Relaxed crystal structures

CuInHfS3 (Cmcm), relaxed in r2SCAN+rVV10:
{"group": "Cmcm", "cell": {"a": 3.659, "b": 13.817, "c": 9.691}, "sites": [["Hf", "4a", 0, 0, 0], ["In", "4c", 0, 0.7387, 0.25], ["Cu", "4c", 0, 0.4576, 0.25], ["S", "4c", 0, 0.0616, 0.25], ["S", "8f", 0, 0.3744, 0.0477]]}

CuInHfSe3 (Cmcm), relaxed in r2SCAN+rVV10:
{"group": "Cmcm", "cell": {"a": 3.801, "b": 14.233, "c": 10.045}, "sites": [["Hf", "4a", 0, 0, 0], ["In", "4c", 0, 0.7475, 0.25], ["Cu", "4c", 0, 0.4612, 0.25], ["Se", "4c", 0, 0.068, 0.25], ["Se", "8f", 0, 0.3703, 0.0489]]}

CuInZrSe3 (Cmcm), relaxed in r2SCAN+rVV10:
{"group": "Cmcm", "cell": {"a": 3.82, "b": 14.187, "c": 10.077}, "sites": [["Zr", "4a", 0, 0, 0], ["In", "4c", 0, 0.749, 0.25], ["Cu", "4c", 0, 0.4635, 0.25], ["Se", "4c", 0, 0.0702, 0.25], ["Se", "8f", 0, 0.3687, 0.0525]]}

CuInZrS3 (Cmcm), relaxed in r2SCAN+rVV10:
{"group": "Cmcm", "cell": {"a": 3.685, "b": 13.759, "c": 9.729}, "sites": [["Zr", "4a", 0, 0, 0], ["In", "4c", 0, 0.741, 0.25], ["Cu", "4c", 0, 0.4606, 0.25], ["S", "4c", 0, 0.0641, 0.25], ["S", "8f", 0, 0.3729, 0.0516]]}

CuInZrS3 (Cmcm), relaxed in r2SCANh:
{"group": "Cmcm", "cell": {"a": 3.712, "b": 14.001, "c": 9.784}, "sites": [["Zr", "4a", 0, 0, 0], ["In", "4c", 0, 0.7378, 0.25], ["Cu", "4c", 0, 0.4604, 0.25], ["S", "4c", 0, 0.0621, 0.25], ["S", "8f", 0, 0.3763, 0.0507]]}

CuInTa2S4 (P3m1), relaxed in r2SCAN+rVV10:
{"group": "P3m1", "cell": {"a": 3.326, "c": 15.27}, "sites": [["Ta", "1b", "1/3", "2/3", 0], ["S", "1c", "2/3", "1/3", 0.1048], ["S", "1c", "2/3", "1/3", 0.8986], ["Cu", "1b", "1/3", "2/3", 0.1885], ["Ta", "1c", "2/3", "1/3", 0.4327], ["S", "1b", "1/3", "2/3", 0.3312], ["S", "1b", "1/3", "2/3", 0.5347], ["In", "1a", 0, 0, 0.7104]]}

CuInZrSe2S (Cmcm), relaxed in r2SCAN+rVV10:
{"group": "Cmcm", "cell": {"a": 3.781, "b": 14.066, "c": 9.825}, "sites": [["Zr", "4a", 0, 0, 0], ["In", "4c", 0, 0.7349, 0.25], ["Cu", "4c", 0, 0.4657, 0.25], ["S", "4c", 0, 0.061, 0.25], ["Se", "8f", 0, 0.3663, 0.0506]]}

CuInUS3 (Cmcm), relaxed in r2SCAN+rVV10:
{"group": "Cmcm", "cell": {"a": 3.916, "b": 13.749, "c": 10.318}, "sites": [["U", "4a", 0, 0, 0], ["In", "4c", 0, 0.7464, 0.25], ["Cu", "4c", 0, 0.4625, 0.25], ["S", "4c", 0, 0.0603, 0.25], ["S", "8f", 0, 0.3713, 0.0641]]}

CuInTiS3 (Cmcm), relaxed in r2SCAN+rVV10:
{"group": "Cmcm", "cell": {"a": 3.538, "b": 13.485, "c": 9.39}, "sites": [["Ti", "4a", 0, 0, 0], ["In", "4c", 0, 0.7405, 0.25], ["Cu", "4c", 0, 0.4584, 0.25], ["S", "4c", 0, 0.064, 0.25], ["S", "8f", 0, 0.375, 0.0442]]}

CuInZrSe2S (Pnma), relaxed in r2SCAN+rVV10:
{"group": "Pnma", "cell": {"a": 14.246, "b": 3.791, "c": 10.09}, "sites": [["Zr", "4c", 0.0142, 0.25, 0.8325], ["S", "4c", 0.0895, 0.25, 0.0687], ["Se", "4c", 0.1384, 0.75, 0.7558], ["Se", "4c", 0.9037, 0.25, 0.6232], ["Cu", "4c", 0.012, 0.75, 0.5931], ["In", "4c", 0.2377, 0.25, 0.5311]]}

CuInZrSe2S (P-3m1), relaxed in r2SCAN+rVV10:
{"group": "P-3m1", "cell": {"a": 3.86, "c": 20.796}, "sites": [["Cu", "2d", "1/3", "2/3", 0.9502], ["S", "2d", "1/3", "2/3", 0.0702], ["Zr", "2c", 0, 0, 0.1492], ["Se", "2d", "1/3", "2/3", 0.7781], ["Se", "2d", "1/3", "2/3", 0.368], ["In", "2c", 0, 0, 0.4332]]}
